Relaxed surfaces of MnAl (P4/mmm)

Miller indices refer to the conventional cell with roughly a = 2.7 Å, c = 3.5 Å. A slab's termination, or an adsorbate's site, needn't be the most stable one. Unless it was free, the lattice is the bulk crystal's, which may come from another functional.

A (101) slab (8 Al and 8 Mn atoms), relaxed in RPBE:
16
Lattice="2.8017 0 0 0 8.9353 0 0 0 20.827" pbc="T T F"
Al 1.401 2.209 7.014
Al 1.401 6.676 7.014
Mn 0 4.435 7.177
Mn 0 8.903 7.177
Al 1.401 0.514 9.341
Mn 0 2.733 9.31
Al 1.401 4.982 9.341
Mn 0 7.201 9.31
Mn 0 0.931 11.517
Al 1.401 3.15 11.486
Mn 0 5.399 11.517
Al 1.401 7.617 11.486
Mn 0 3.697 13.65
Mn 0 8.164 13.65
Al 1.401 1.455 13.813
Al 1.401 5.923 13.813

A (101) slab with H added as an adsorbate (24 Al, 1 H and 24 Mn atoms, net moment 0.2 μB), relaxed in RPBE with the first 24 atoms held:
49
Lattice="8.4052 0 0 0 8.9353 0 0 0 20.827" pbc="T T F"
Al 1.401 2.209 5.764
Al 4.203 2.209 5.764
Al 7.004 2.209 5.764
Al 1.401 6.676 5.764
Al 4.203 6.676 5.764
Al 7.004 6.676 5.764
Mn 0 4.435 5.927
Mn 2.802 4.435 5.927
Mn 5.603 4.435 5.927
Mn 0 8.903 5.927
Mn 2.802 8.903 5.927
Mn 5.603 8.903 5.927
Al 1.401 0.514 8.091
Al 4.203 0.514 8.091
Al 7.004 0.514 8.091
Mn 0 2.733 8.06
Mn 2.802 2.733 8.06
Mn 5.603 2.733 8.06
Al 1.401 4.982 8.091
Al 4.203 4.982 8.091
Al 7.004 4.982 8.091
Mn 0 7.201 8.06
Mn 2.802 7.201 8.06
Mn 5.603 7.201 8.06
Al 1.401 3.155 10.219
Al 4.204 3.156 10.244
Al 7.003 3.156 10.244
Al 1.401 7.624 10.236
Al 4.202 7.619 10.237
Al 7.005 7.619 10.237
Mn 2.806 0.944 10.271
Mn 5.603 0.93 10.267
Mn 8.401 0.944 10.271
Mn 0.002 5.397 10.272
Mn 2.799 5.397 10.272
Mn 5.603 5.401 10.271
Mn 0.026 3.681 12.389
Mn 2.776 3.681 12.389
Mn 5.603 3.685 12.417
Mn 2.812 8.151 12.397
Mn 5.603 8.152 12.403
Mn 8.395 8.151 12.397
Al 1.401 1.393 12.532
Al 4.202 1.447 12.563
Al 7.005 1.447 12.563
Al 1.401 5.929 12.553
Al 4.193 5.901 12.567
Al 7.014 5.901 12.567
H 1.401 3.156 13.396

A (101) slab with N added as an adsorbate (24 Al, 24 Mn and 1 N atoms, net moment 0.6 μB), relaxed in RPBE with the first 24 atoms held:
49
Lattice="8.4052 0 0 0 8.9353 0 0 0 20.827" pbc="T T F"
Al 1.401 2.209 5.764
Al 4.203 2.209 5.764
Al 7.004 2.209 5.764
Al 1.401 6.676 5.764
Al 4.203 6.676 5.764
Al 7.004 6.676 5.764
Mn 0 4.435 5.927
Mn 2.802 4.435 5.927
Mn 5.603 4.435 5.927
Mn 0 8.903 5.927
Mn 2.802 8.903 5.927
Mn 5.603 8.903 5.927
Al 1.401 0.514 8.091
Al 4.203 0.514 8.091
Al 7.004 0.514 8.091
Mn 0 2.733 8.06
Mn 2.802 2.733 8.06
Mn 5.603 2.733 8.06
Al 1.401 4.982 8.091
Al 4.203 4.982 8.091
Al 7.004 4.982 8.091
Mn 0 7.201 8.06
Mn 2.802 7.201 8.06
Mn 5.603 7.201 8.06
Al 1.401 3.154 10.22
Al 4.201 3.15 10.228
Al 7.006 3.15 10.228
Mn 5.603 5.388 10.245
Al 1.401 7.624 10.226
Al 4.206 7.609 10.238
Al 7.001 7.609 10.238
Mn 2.807 0.926 10.29
Mn 5.603 0.933 10.292
Mn 8.4 0.926 10.29
Mn 0.011 5.405 10.27
Mn 2.791 5.405 10.27
Mn 2.821 3.677 12.376
Mn 5.603 3.65 12.382
Mn 8.385 3.677 12.376
Mn 2.814 8.157 12.426
Mn 5.603 8.156 12.406
Mn 8.393 8.157 12.426
Al 1.401 1.51 12.5
Al 4.233 5.881 12.519
Al 6.974 5.881 12.519
Al 4.19 1.439 12.613
Al 7.017 1.439 12.613
Al 1.401 5.799 12.604
N 1.401 7.574 13.393

A (101) slab (24 Al and 24 Mn atoms), relaxed in RPBE with the first 24 atoms held:
48
Lattice="8.4052 0 0 0 8.9353 0 0 0 20.827" pbc="T T F"
Al 1.401 2.209 5.764
Al 4.203 2.209 5.764
Al 7.004 2.209 5.764
Al 1.401 6.676 5.764
Al 4.203 6.676 5.764
Al 7.004 6.676 5.764
Mn 0 4.435 5.927
Mn 2.802 4.435 5.927
Mn 5.603 4.435 5.927
Mn 0 8.903 5.927
Mn 2.802 8.903 5.927
Mn 5.603 8.903 5.927
Al 1.401 0.514 8.091
Al 4.203 0.514 8.091
Al 7.004 0.514 8.091
Mn 0 2.733 8.06
Mn 2.802 2.733 8.06
Mn 5.603 2.733 8.06
Al 1.401 4.982 8.091
Al 4.203 4.982 8.091
Al 7.004 4.982 8.091
Mn 0 7.201 8.06
Mn 2.802 7.201 8.06
Mn 5.603 7.201 8.06
Al 1.401 3.139 10.237
Al 4.203 3.139 10.236
Al 7.004 3.139 10.236
Al 1.401 7.606 10.238
Al 4.203 7.607 10.238
Al 7.004 7.607 10.238
Mn 0 0.922 10.271
Mn 2.801 0.922 10.271
Mn 5.603 0.922 10.271
Mn 0 5.39 10.269
Mn 2.802 5.39 10.269
Mn 5.603 5.391 10.269
Mn 0 3.681 12.396
Mn 2.802 3.681 12.396
Mn 5.603 3.681 12.396
Mn 0.002 8.151 12.401
Mn 2.8 8.151 12.401
Mn 5.603 8.15 12.4
Al 1.401 1.443 12.574
Al 4.203 1.443 12.576
Al 7.004 1.443 12.576
Al 1.401 5.907 12.573
Al 4.203 5.907 12.574
Al 7.004 5.907 12.574
